Relaxed structures: R-3 Y6WO12(10-11) on P21/m HfSe3(001)

2 cells of Y6WO12(10-11) on 4 of HfSe3(001), with [01-1-1] along [1-10]; the film is strained by +1.9% and −3.5% in the plane and +0.9% along its normal. The learned potential PET-MAD placed the film on the substrate, for up to three pairs of terminations. DFT then relaxed up to 6 Å on each side of the interface, with the rest of the substrate held and the rest of the film rigid, and the same atoms of each slab alone.

The interface (24 Hf, 72 O, 72 Se, 6 W and 36 Y atoms), relaxed in r2SCAN+rVV10:
210
Lattice="3.723 5.3766 0 -11.1691 5.3766 0 0 0 60.48" pbc="T T F"
Se -2.799 2.143 7.412
Se 0.925 2.143 7.412
Se -10.237 5.163 7.39
Se -6.514 5.163 7.39
Se -2.791 5.163 7.39
Se 0.932 5.163 7.39
Se -6.522 7.519 7.412
Se -2.798 7.519 7.412
Hf -0.933 0.96 9.012
Hf -8.38 6.336 9.012
Hf -4.657 6.336 9.012
Hf -0.933 6.336 9.012
Se -4.654 3.65 10.002
Se -0.93 3.65 10.002
Se -8.377 9.026 10.002
Se -4.654 9.026 10.002
Se -10.24 6.333 10.982
Se -6.516 6.333 10.982
Se -2.793 6.333 10.982
Se 0.93 6.333 10.982
Hf -6.515 3.645 11.969
Hf -2.792 3.645 11.969
Hf 0.931 3.645 11.969
Hf -6.515 9.022 11.969
Se -4.654 2.452 13.566
Se -0.931 2.452 13.566
Se -8.377 4.816 13.598
Se -4.654 4.816 13.598
Se -0.931 4.816 13.598
Se 2.792 4.816 13.598
Se -8.377 7.828 13.566
Se -4.654 7.828 13.566
Se -6.515 3.378 16.841
Se -2.792 3.378 16.841
Se 0.931 3.378 16.841
Se -10.238 6.39 16.809
Se -6.515 6.39 16.809
Se -2.792 6.39 16.809
Se 0.931 6.39 16.809
Se -6.515 8.754 16.841
Hf -0.931 2.184 18.439
Hf -8.377 7.561 18.439
Hf -4.654 7.561 18.439
Hf -0.931 7.561 18.439
Se -8.377 4.875 19.418
Se -4.654 4.875 19.418
Se -0.931 4.875 19.418
Se 2.792 4.875 19.418
Se -2.792 2.185 20.405
Se 0.931 2.185 20.405
Se -6.515 7.561 20.405
Se -2.792 7.561 20.405
Hf -6.515 4.876 21.384
Hf -2.792 4.876 21.384
Hf 0.931 4.876 21.384
Hf -6.515 10.253 21.384
Se -0.931 0.67 23.014
Se -4.654 3.683 22.982
Se -0.931 3.683 22.982
Se -8.377 6.047 23.014
Se -4.654 6.047 23.014
Se -0.931 6.047 23.014
Se -8.377 9.059 22.982
Se -4.654 9.059 22.982
Se -2.792 2.244 26.224
Se 0.931 2.244 26.224
Se -6.515 7.621 26.224
Se -2.792 7.621 26.224
Se -6.515 4.609 26.256
Se -2.792 4.609 26.256
Se 0.931 4.609 26.256
Se -6.515 9.985 26.256
Hf -4.654 3.415 27.854
Hf -0.931 3.415 27.854
Hf -8.377 8.792 27.854
Hf -4.654 8.792 27.854
Se -4.66 6.112 28.84
Se -0.922 6.106 28.816
Se -0.929 0.712 28.865
Se -8.387 6.106 28.867
Se -6.511 3.422 29.802
Se -2.79 3.409 29.8
Se 0.927 3.403 29.821
Se -6.52 8.789 29.829
Hf -10.249 6.078 30.849
Hf -6.509 6.112 30.823
Hf -2.757 6.117 30.795
Hf 0.891 6.093 30.825
Se -4.631 4.794 32.281
Se -0.961 1.985 32.364
Se -8.348 4.828 32.409
Se -0.961 4.854 32.366
Se -8.382 7.343 32.426
Se -4.615 7.375 32.39
Se -0.929 7.35 32.407
Se 2.757 4.847 32.476
Y 1.454 3.05 35.077
Y -4.234 5.735 35.1
O -6.311 6.216 35.14
O -0.629 3.526 35.155
O 0.595 1.141 35.523
Y -1.525 1.479 35.495
Y -7.183 4.188 35.499
O -5.07 3.829 35.586
O 0.035 6.933 35.641
O -5.621 9.604 35.683
O 1.557 4.833 36.408
O -4.083 7.516 36.422
O -2.912 5.083 36.747
Y -0.708 5.149 36.684
Y -6.332 7.812 36.722
O -8.525 7.775 36.783
Y -3.87 3.127 37.278
Y -9.479 5.816 37.301
O -1.645 2.345 37.509
O -7.262 5.055 37.512
O -1.254 6.847 38.157
O -6.857 9.537 38.177
Y 2.112 3.897 38.418
Y -3.455 6.577 38.403
O -4.83 4.57 38.847
O 0.758 1.878 38.87
O -0.344 4.225 38.962
O -5.932 6.912 38.974
W -1.02 2.425 39.302
W -6.604 5.106 39.302
O 2.012 5.952 39.565
O -3.559 8.635 39.555
O -2.78 2.97 39.772
O -8.363 5.648 39.784
Y -0.405 6.344 40.141
Y -5.992 9.03 40.145
O -2.65 6.048 40.412
O -8.234 8.737 40.412
O -0.477 2.335 41.141
O -6.062 5.023 41.141
Y -3.78 4.375 41.274
Y -9.364 7.064 41.274
O -4.69 2.429 41.813
O -10.274 5.117 41.813
Y 2.463 5.124 41.752
Y -3.121 7.812 41.752
O 0.294 5.43 41.993
O -5.291 8.118 41.993
O 1.706 3.325 42.877
O -3.878 6.013 42.877
O -2.618 3.637 43.058
Y -0.461 3.63 43.118
O -8.202 6.325 43.058
Y -6.046 6.318 43.118
Y 0.196 7.067 43.596
Y -5.388 9.756 43.596
O -1.245 1.041 43.731
O -6.83 3.729 43.731
O -0.934 5.396 44.458
O -6.519 8.084 44.458
Y -3.159 5.103 44.718
Y -8.744 7.791 44.718
O -4.515 3.114 45.135
O -10.099 5.802 45.135
O -0.018 2.795 45.348
O -5.603 5.483 45.348
W -0.696 0.972 45.586
W -6.28 3.661 45.586
O 2.353 4.529 45.823
O -3.232 7.218 45.823
O -2.46 1.52 46.036
O -8.044 4.208 46.036
Y -0.093 4.909 46.452
Y -5.677 7.597 46.452
O -2.319 4.618 46.714
O -7.904 7.306 46.714
O -0.147 0.904 47.442
O -5.732 3.593 47.442
Y -3.449 2.945 47.575
Y -9.034 5.633 47.575
Y -2.859 6.312 48.046
Y -8.443 9 48.046
O -0.695 6.394 48.1
O -6.279 9.082 48.1
O 0.576 3.987 48.288
O -5.008 6.676 48.288
O -3.531 4.528 49.194
O -9.116 7.217 49.194
Y -0.11 2.145 49.442
O -2.307 2.178 49.437
Y -5.694 4.833 49.442
O -7.892 4.866 49.437
Y 0.378 5.662 49.841
Y -5.207 8.35 49.841
O 2.681 5.129 49.937
O -2.903 7.818 49.937
O -0.44 3.885 50.82
O -6.025 6.574 50.82
Y -2.768 3.524 51.294
Y -8.353 6.213 51.294
W 3.298 4.793 51.637
O -0.494 6.955 51.574
W -2.287 7.481 51.637
O -6.078 9.643 51.574
O 0.384 1.264 51.669
O -5.2 3.952 51.669
O -2.872 5.744 51.682
O -8.457 8.432 51.682
Y 0.3 3.307 52.708
Y -5.285 5.996 52.708
O 2.016 5.186 52.83
O -3.569 7.874 52.83
O -1.67 3.301 53.129
O -7.254 5.989 53.129

The strained slab of R-3 Y6WO12(10-11) alone (72 O, 6 W and 36 Y atoms), relaxed in r2SCAN+rVV10:
114
Lattice="3.723 5.3766 0 -11.1691 5.3766 0 0 0 32" pbc="T T F"
O -0.695 3.532 6.925
O -6.278 6.221 6.925
Y 1.382 3.009 7.049
Y -4.201 5.698 7.048
O 0.526 1.159 7.462
Y -1.593 1.512 7.516
O -5.058 3.847 7.459
Y -7.176 4.202 7.515
O -0.012 6.864 7.587
O -5.596 9.554 7.587
O 1.523 4.761 8.353
O -4.061 7.45 8.353
Y -0.735 5.104 8.6
Y -6.319 7.793 8.599
O -2.94 5.03 8.691
O -8.524 7.718 8.691
Y -3.936 3.08 9.181
Y -9.519 5.769 9.183
O -1.674 2.419 9.44
O -7.257 5.106 9.44
O -1.272 6.792 10.092
O -6.856 9.48 10.092
Y 2.116 3.843 10.346
Y -3.469 6.532 10.346
O 0.736 1.841 10.778
O -4.849 4.529 10.778
O -0.336 4.197 10.933
O -5.921 6.885 10.933
W -1.023 2.41 11.262
W -6.607 5.099 11.262
O 2.023 5.935 11.471
O -3.562 8.623 11.472
O -2.786 2.932 11.731
O -8.371 5.62 11.73
Y -0.415 6.322 12.082
Y -5.999 9.01 12.082
O -2.654 6.028 12.355
O -8.239 8.716 12.355
O -0.482 2.314 13.083
O -6.066 5.002 13.083
Y -3.784 4.355 13.216
Y -9.369 7.043 13.216
Y 2.459 5.104 13.695
Y -3.126 7.792 13.695
O -4.694 2.409 13.755
O -10.279 5.097 13.755
O 0.289 5.409 13.935
O -5.295 8.097 13.935
O 1.702 3.305 14.819
O -3.883 5.993 14.819
O -2.622 3.617 15.001
O -8.207 6.305 15.001
Y -0.466 3.609 15.06
Y -6.051 6.297 15.06
Y 0.192 7.047 15.538
Y -5.393 9.735 15.538
O -1.25 1.02 15.673
O -6.834 3.708 15.673
O -0.939 5.375 16.401
O -6.523 8.064 16.401
Y -3.164 5.082 16.66
Y -8.748 7.77 16.66
O -4.519 3.093 17.077
O -10.104 5.781 17.077
O -0.023 2.774 17.29
O -5.607 5.462 17.29
W -0.7 0.952 17.528
W -6.285 3.64 17.528
O 2.348 4.509 17.765
O -3.236 7.197 17.765
O -2.464 1.499 17.979
O -8.049 4.188 17.979
Y -0.097 4.888 18.394
Y -5.682 7.576 18.394
O -2.324 4.598 18.656
O -7.908 7.286 18.656
O -0.152 0.884 19.384
O -5.736 3.572 19.384
Y -3.454 2.924 19.517
Y -9.038 5.613 19.517
Y -2.863 6.291 19.988
O -0.699 6.374 20.043
Y -8.448 8.98 19.988
O -6.284 9.062 20.043
O 0.572 3.967 20.231
O -5.013 6.655 20.231
O -3.536 4.508 21.136
O -9.12 7.196 21.136
Y -0.114 2.124 21.384
O -2.312 2.157 21.38
O -7.896 4.846 21.38
Y -5.699 4.813 21.384
Y 0.373 5.641 21.783
Y -5.211 8.33 21.783
O 2.677 5.109 21.879
O -2.908 7.797 21.879
O -0.445 3.865 22.763
O -6.029 6.553 22.763
Y -2.773 3.504 23.237
Y -8.357 6.192 23.237
O -0.498 6.934 23.516
O -6.083 9.622 23.516
O 0.38 1.243 23.611
O -5.205 3.931 23.611
W 3.293 4.772 23.579
O -2.877 5.724 23.625
W -2.291 7.461 23.579
O -8.461 8.412 23.625
Y 0.295 3.287 24.65
Y -5.289 5.975 24.65
O 2.011 5.165 24.772
O -3.574 7.854 24.772
O -1.674 3.28 25.071
O -7.259 5.969 25.071

The interface (24 Hf, 72 O, 72 Se, 6 W and 36 Y atoms), relaxed in r2SCAN+rVV10:
210
Lattice="3.723 5.3766 0 -11.1691 5.3766 0 0 0 60.48" pbc="T T F"
Se -2.799 2.143 7.601
Se 0.925 2.143 7.601
Se -10.237 5.163 7.58
Se -6.514 5.163 7.58
Se -2.791 5.163 7.58
Se 0.932 5.163 7.58
Se -6.522 7.519 7.601
Se -2.798 7.519 7.601
Hf -0.933 0.96 9.202
Hf -8.38 6.336 9.202
Hf -4.657 6.336 9.202
Hf -0.933 6.336 9.202
Se -4.654 3.65 10.191
Se -0.93 3.65 10.191
Se -8.377 9.026 10.191
Se -4.654 9.026 10.191
Se -10.24 6.333 11.171
Se -6.516 6.333 11.171
Se -2.793 6.333 11.171
Se 0.93 6.333 11.171
Hf -6.515 3.645 12.159
Hf -2.792 3.645 12.159
Hf 0.931 3.645 12.159
Hf -6.515 9.022 12.159
Se -4.654 2.452 13.756
Se -0.931 2.452 13.756
Se -8.377 4.816 13.788
Se -4.654 4.816 13.788
Se -0.931 4.816 13.788
Se 2.792 4.816 13.788
Se -8.377 7.828 13.756
Se -4.654 7.828 13.756
Se -6.515 3.378 17.031
Se -2.792 3.378 17.031
Se 0.931 3.378 17.031
Se -10.238 6.39 16.999
Se -6.515 6.39 16.999
Se -2.792 6.39 16.999
Se 0.931 6.39 16.999
Se -6.515 8.754 17.031
Hf -0.931 2.184 18.629
Hf -8.377 7.561 18.629
Hf -4.654 7.561 18.629
Hf -0.931 7.561 18.629
Se -8.377 4.875 19.607
Se -4.654 4.875 19.607
Se -0.931 4.875 19.607
Se 2.792 4.875 19.607
Se -2.792 2.185 20.595
Se 0.931 2.185 20.595
Se -6.515 7.561 20.595
Se -2.792 7.561 20.595
Hf -6.515 4.876 21.574
Hf -2.792 4.876 21.574
Hf 0.931 4.876 21.574
Hf -6.515 10.253 21.574
Se -0.931 0.67 23.204
Se -4.654 3.683 23.171
Se -0.931 3.683 23.171
Se -8.377 6.047 23.204
Se -4.654 6.047 23.204
Se -0.931 6.047 23.204
Se -8.377 9.059 23.171
Se -4.654 9.059 23.171
Se -2.792 2.244 26.414
Se 0.931 2.244 26.414
Se -6.515 4.609 26.446
Se -2.792 4.609 26.446
Se 0.931 4.609 26.446
Se -6.515 7.621 26.414
Se -2.792 7.621 26.414
Se -6.515 9.985 26.446
Hf -4.654 3.415 28.044
Hf -0.931 3.415 28.044
Hf -8.377 8.792 28.044
Hf -4.654 8.792 28.044
Se -0.932 0.727 28.972
Se -8.36 6.102 29.027
Se -4.643 6.111 29.049
Se -0.94 6.101 29.031
Se -6.515 3.419 30.017
Se -2.779 3.429 30.011
Se 0.93 3.415 30.007
Se -6.521 8.784 30.01
Hf -10.281 6.098 30.953
Hf -6.504 6.109 31.005
Hf -2.785 6.119 31.019
Hf 0.974 6.095 30.963
Se -0.907 1.927 32.519
Se -8.411 4.9 32.536
Se -0.859 7.344 32.485
Se -4.67 4.929 32.639
Se 2.788 4.938 32.58
Se -8.391 7.284 32.601
Se -0.914 4.98 32.732
Se -4.626 7.292 32.693
O 0.035 0.346 35.152
O -5.624 2.884 35.268
O -1.415 3.108 35.319
O -6.916 5.792 35.312
Y -3.607 3.248 35.462
Y -9.111 5.963 35.477
Y -0.821 5.002 36.015
O -3.011 5.459 35.966
O -8.522 8.167 35.97
Y -6.339 7.667 36.054
O 0.525 6.657 36.442
O -5.059 9.371 36.458
Y -0.934 1.453 36.684
Y -6.522 4.123 36.706
O 0.398 3.613 37.359
O -5.202 6.291 37.415
O -4.101 3.85 37.638
O -9.672 6.56 37.636
W -3.465 5.723 37.797
W -9.044 8.429 37.784
O 2.827 4.807 38.009
O -2.774 7.475 38.035
O -1.598 5.19 38.163
O -7.175 7.89 38.179
Y -0.242 7.139 38.612
Y -5.825 9.833 38.621
O -1.756 2.013 38.788
O -7.346 4.698 38.801
O 1.633 3.051 39.642
Y -0.655 3.692 39.711
O -3.953 5.707 39.651
Y -6.237 6.38 39.713
Y 2.428 5.656 40.197
Y -3.156 8.347 40.206
O 0.271 5.647 40.256
O -5.311 8.335 40.264
O -4.712 2.642 40.447
O -10.297 5.33 40.447
O -0.541 2.058 41.331
O -6.125 4.746 41.331
O -1.801 4.434 41.512
O -7.386 7.122 41.512
Y -3.957 4.442 41.572
Y -9.542 7.13 41.572
Y -0.892 6.381 42.05
Y -6.477 9.069 42.05
O 2.411 4.342 42.184
O -3.174 7.031 42.184
O -3.484 2.675 42.912
O -9.069 5.364 42.912
Y -1.259 2.969 43.172
Y -6.844 5.657 43.172
O 0.096 4.958 43.588
O -5.488 7.646 43.588
O 1.184 2.588 43.802
O -4.4 5.277 43.802
W 1.861 4.411 44.04
W -3.723 7.099 44.04
O -1.187 0.854 44.277
O -6.771 3.542 44.277
O -1.959 6.552 44.49
O -7.543 9.24 44.49
Y -4.326 3.163 44.906
Y -9.911 5.851 44.906
O -2.099 3.453 45.167
O -7.684 6.142 45.167
O 1.313 4.479 45.896
O -4.272 7.167 45.896
Y -0.969 5.127 46.029
Y -6.554 7.815 46.029
Y -1.628 1.689 46.508
Y -7.212 4.378 46.508
O -0.059 7.073 46.568
O -5.644 9.761 46.568
O 0.542 1.384 46.748
O -5.043 4.072 46.748
O -0.871 3.488 47.632
O -6.455 6.176 47.632
O -2.131 5.864 47.813
O -7.716 8.553 47.813
Y 1.297 3.184 47.873
Y -4.287 5.872 47.873
Y -4.925 2.452 48.364
Y -10.51 5.141 48.364
O 2.085 5.764 48.425
O -3.499 8.452 48.425
O -3.827 4.135 49.286
O -9.412 6.823 49.286
Y -1.633 4.362 49.451
Y -7.217 7.05 49.451
O -0.263 6.313 49.884
O -5.848 9.002 49.884
O 0.918 4.021 50.074
O -4.667 6.709 50.074
W 1.603 5.773 50.279
W -3.982 8.462 50.279
O -1.502 2.272 50.436
O -7.087 4.96 50.436
O 3.359 5.258 50.686
O -2.225 7.947 50.686
Y 0.928 1.986 51.429
Y -4.656 4.674 51.429
O -2.379 4.833 51.644
O -7.964 7.521 51.644
Y -1.07 6.527 51.985
Y -6.654 9.216 51.985
O 1.109 6.024 52.096
O -4.476 8.713 52.096
Y -2.019 2.856 52.588
Y -7.604 5.544 52.588
O -4.202 2.984 52.822
O -9.787 5.672 52.822
O -0.026 3.122 52.919
O -5.61 5.81 52.919

The strained slab of R-3 Y6WO12(10-11) alone (72 O, 6 W and 36 Y atoms), relaxed in r2SCAN+rVV10:
114
Lattice="3.723 5.3766 0 -11.1691 5.3766 0 0 0 32" pbc="T T F"
O -5.553 2.986 7.15
O 0.032 0.295 7.151
O -1.368 3.145 7.227
O -6.952 5.834 7.226
Y -3.557 3.275 7.45
Y -9.141 5.963 7.451
O -2.965 5.48 7.939
O -8.55 8.169 7.939
Y -0.783 4.989 8.036
Y -6.368 7.678 8.035
O 0.537 6.675 8.404
O -5.047 9.364 8.404
Y -0.925 1.457 8.612
Y -6.509 4.146 8.611
O 0.385 3.59 9.357
O -5.2 6.279 9.357
O -4.072 3.863 9.607
O -9.656 6.552 9.607
W -3.455 5.743 9.76
W -9.04 8.431 9.76
O 2.818 4.805 9.97
O -2.767 7.493 9.97
O -1.587 5.203 10.149
O -7.172 7.891 10.149
Y -0.218 7.151 10.585
Y -5.803 9.839 10.585
O -1.743 2.012 10.75
O -7.328 4.701 10.75
O 1.645 3.049 11.615
O -3.94 5.737 11.615
Y -0.644 3.691 11.68
Y -6.228 6.379 11.68
O 0.285 5.649 12.224
Y 2.44 5.66 12.161
O -5.299 8.338 12.224
Y -3.144 8.348 12.161
O -4.701 2.644 12.411
O -10.286 5.332 12.411
O -0.53 2.06 13.295
O -6.114 4.748 13.295
Y -3.946 4.444 13.536
O -1.79 4.436 13.476
Y -9.531 7.132 13.536
O -7.375 7.124 13.476
Y -0.881 6.382 14.014
Y -6.466 9.071 14.014
O 2.422 4.344 14.149
O -3.163 7.032 14.149
O -3.473 2.677 14.876
O -9.058 5.365 14.876
Y -1.248 2.971 15.136
Y -6.833 5.659 15.136
O 0.107 4.96 15.553
O -5.477 7.648 15.553
O 1.195 2.59 15.766
O -4.389 5.279 15.766
W 1.872 4.412 16.004
W -3.712 7.101 16.004
O -1.176 0.856 16.241
O -6.76 3.544 16.241
O -1.948 6.553 16.454
O -7.532 9.242 16.454
Y -4.315 3.164 16.87
Y -9.9 5.853 16.87
O -2.088 3.455 17.132
O -7.673 6.143 17.132
O 1.324 4.481 17.86
O -4.261 7.169 17.86
Y -0.958 5.128 17.993
Y -6.543 7.817 17.993
Y -1.617 1.691 18.472
Y -7.201 4.379 18.472
O -0.048 7.074 18.532
O -5.633 9.763 18.532
O 0.553 1.386 18.712
O -5.032 4.074 18.712
O -0.86 3.49 19.596
O -6.444 6.178 19.596
Y 1.308 3.186 19.837
Y -4.276 5.874 19.837
O -2.12 5.866 19.777
O -7.705 8.555 19.777
Y -4.914 2.454 20.328
Y -10.499 5.143 20.328
O 2.096 5.766 20.389
O -3.488 8.454 20.389
O -3.816 4.136 21.25
O -9.401 6.825 21.25
Y -1.622 4.364 21.415
Y -7.206 7.052 21.415
O -0.252 6.315 21.848
O -5.837 9.003 21.848
O 0.929 4.023 22.038
O -4.656 6.711 22.038
W 1.614 5.775 22.244
W -3.971 8.463 22.244
O -1.492 2.274 22.4
O -7.076 4.962 22.4
O 3.37 5.26 22.65
O -2.214 7.949 22.65
Y 0.939 1.987 23.393
Y -4.645 4.676 23.393
O -2.368 4.835 23.608
O -7.953 7.523 23.608
Y -1.059 6.529 23.949
Y -6.644 9.217 23.949
O 1.12 6.026 24.06
O -4.465 8.714 24.06
Y -2.008 2.857 24.552
Y -7.593 5.546 24.552
O -4.191 2.986 24.786
O -9.776 5.674 24.786
O -0.015 3.124 24.884
O -5.599 5.812 24.884

The interface (24 Hf, 72 O, 72 Se, 6 W and 36 Y atoms), relaxed in r2SCAN+rVV10:
210
Lattice="3.723 5.3766 0 -11.1691 5.3766 0 0 0 60.48" pbc="T T F"
Se -2.799 2.143 7.599
Se 0.925 2.143 7.599
Se -10.237 5.163 7.578
Se -6.514 5.163 7.578
Se -2.791 5.163 7.578
Se 0.932 5.163 7.578
Se -6.522 7.519 7.599
Se -2.798 7.519 7.599
Hf -0.933 0.96 9.199
Hf -8.38 6.336 9.199
Hf -4.657 6.336 9.199
Hf -0.933 6.336 9.199
Se -4.654 3.65 10.189
Se -0.93 3.65 10.189
Se -8.377 9.026 10.189
Se -4.654 9.026 10.189
Se -10.24 6.333 11.169
Se -6.516 6.333 11.169
Se -2.793 6.333 11.169
Se 0.93 6.333 11.169
Hf -6.515 3.645 12.156
Hf -2.792 3.645 12.156
Hf 0.931 3.645 12.156
Hf -6.515 9.022 12.156
Se -4.654 2.452 13.754
Se -0.931 2.452 13.754
Se -8.377 4.816 13.786
Se -4.654 4.816 13.786
Se -0.931 4.816 13.786
Se 2.792 4.816 13.786
Se -8.377 7.828 13.754
Se -4.654 7.828 13.754
Se -6.515 3.378 17.029
Se -2.792 3.378 17.029
Se 0.931 3.378 17.029
Se -10.238 6.39 16.997
Se -6.515 6.39 16.997
Se -2.792 6.39 16.997
Se 0.931 6.39 16.997
Se -6.515 8.754 17.029
Hf -0.931 2.184 18.626
Hf -8.377 7.561 18.626
Hf -4.654 7.561 18.626
Hf -0.931 7.561 18.626
Se -8.377 4.875 19.605
Se -4.654 4.875 19.605
Se -0.931 4.875 19.605
Se 2.792 4.875 19.605
Se -2.792 2.185 20.593
Se 0.931 2.185 20.593
Se -6.515 7.561 20.593
Se -2.792 7.561 20.593
Hf -6.515 4.876 21.572
Hf -2.792 4.876 21.572
Hf 0.931 4.876 21.572
Hf -6.515 10.253 21.572
Se -0.931 0.67 23.201
Se -4.654 3.683 23.169
Se -0.931 3.683 23.169
Se -8.377 6.047 23.201
Se -4.654 6.047 23.201
Se -0.931 6.047 23.201
Se -8.377 9.059 23.169
Se -4.654 9.059 23.169
Se -2.792 2.244 26.412
Se 0.931 2.244 26.412
Se -6.515 4.609 26.444
Se -2.792 4.609 26.444
Se 0.931 4.609 26.444
Se -6.515 7.621 26.412
Se -2.792 7.621 26.412
Se -6.515 9.985 26.444
Hf -4.654 3.415 28.042
Hf -0.931 3.415 28.042
Hf -8.377 8.792 28.042
Hf -4.654 8.792 28.042
Se -4.809 6.112 28.934
Se -0.878 6.076 29.031
Se -0.903 0.715 29.084
Se -8.403 6.121 29.074
Se -6.492 3.407 29.978
Se -2.779 3.406 30.01
Se 0.907 3.4 30.041
Se -6.511 8.79 29.998
Hf -2.984 6.07 30.726
Hf 1.011 6.011 31.077
Hf -10.214 6.091 31.138
Hf -6.573 6.143 31.073
Se -1.085 7.091 32.443
Se -0.999 2.075 32.506
Se -8.301 4.739 32.496
Se -4.5 4.857 32.549
Se -4.609 7.313 32.502
Se 2.873 4.599 32.586
Se -8.358 7.477 32.701
Se -0.525 5.014 33.447
O 0.361 5.714 34.808
O -5.457 8.628 34.92
Y -1.157 0.766 35.138
Y -3.47 8.824 35.08
O 0.008 2.795 35.523
O -5.683 5.421 35.653
O -4.458 3.175 35.959
O -10.2 5.899 36.06
O -3.248 6.748 36.143
O 2.384 4.054 36.232
W 1.569 2.272 36.342
W -4.056 4.933 36.298
O -2.198 4.483 36.487
O -7.844 7.073 36.525
Y -0.803 6.359 36.727
Y -6.397 8.993 36.711
O -2.214 1.285 36.988
O -7.807 3.956 37.096
Y -1.29 3.052 37.97
O -4.493 5.125 38.048
Y -6.832 5.689 37.991
O 1.043 2.497 38.058
Y -3.684 7.632 38.446
O -0.266 4.958 38.485
Y 1.913 4.963 38.452
O -5.847 7.605 38.518
O -1.492 7.306 38.647
O -7.102 9.995 38.712
O -1.113 1.376 39.571
O -6.676 4.029 39.605
O -2.364 3.748 39.787
O -7.955 6.421 39.788
Y -4.524 3.699 39.886
Y -10.113 6.379 39.876
Y -1.422 5.679 40.312
Y -7.006 8.368 40.312
O 1.881 3.641 40.447
O -3.703 6.329 40.447
O -4.014 1.974 41.175
O -9.598 4.662 41.175
Y -1.789 2.268 41.434
Y -7.373 4.956 41.434
O -0.433 4.256 41.851
O -6.018 6.945 41.851
O 0.655 1.887 42.064
O -4.93 4.575 42.064
W 1.332 3.709 42.302
W -4.253 6.398 42.302
O 2.007 5.529 42.539
O -3.578 8.217 42.539
O -2.488 5.85 42.753
O -8.073 8.539 42.753
Y -4.856 2.462 43.168
Y -10.44 5.15 43.168
O -2.629 2.752 43.43
O -8.213 5.44 43.43
O 0.783 3.778 44.158
O -4.801 6.466 44.158
Y -1.499 4.425 44.291
Y -7.083 7.114 44.291
O -0.589 6.371 44.83
Y 1.566 6.364 44.77
O -6.173 9.06 44.83
Y -4.019 9.053 44.77
O 0.012 0.683 45.01
O -5.572 3.371 45.01
O -1.4 2.787 45.895
O -6.985 5.475 45.895
Y 0.768 2.482 46.136
Y -4.817 5.171 46.136
O -2.661 5.163 46.076
O -8.245 7.851 46.076
Y -1.752 7.11 46.614
Y -7.336 9.798 46.614
O 1.551 5.071 46.748
O -4.033 7.76 46.748
O -4.344 3.404 47.476
O -9.928 6.093 47.476
Y -2.119 3.698 47.735
Y -7.703 6.386 47.735
O -0.756 5.688 48.095
O -6.34 8.376 48.095
O 0.328 3.315 48.348
O -5.257 6.003 48.348
W 1.004 5.167 48.574
W -4.581 7.855 48.574
O -2.029 1.571 48.89
O -7.613 4.26 48.89
O 2.763 4.596 49.05
O -2.822 7.284 49.05
Y 0.425 1.224 49.489
Y -5.159 3.912 49.489
O -2.967 4.169 49.728
O -8.552 6.857 49.728
O 0.367 5.172 50.389
O -5.217 7.86 50.389
Y -1.912 5.833 50.647
Y -7.496 8.521 50.647
O -4.628 2.4 51.143
O -10.212 5.088 51.143
Y -2.423 2.477 51.228
Y -8.008 5.165 51.228
O -0.159 2.133 51.488
O -5.743 4.821 51.488
O -1.696 4.243 52.225
O -7.281 6.932 52.225
Y 0.44 4.272 52.328
Y -5.144 6.96 52.328
O 2.553 3.908 52.374
O -3.032 6.597 52.374
Y -0.304 0.386 52.794
Y -5.889 3.074 52.794
O 1.34 6.29 52.903
O -4.244 8.978 52.903
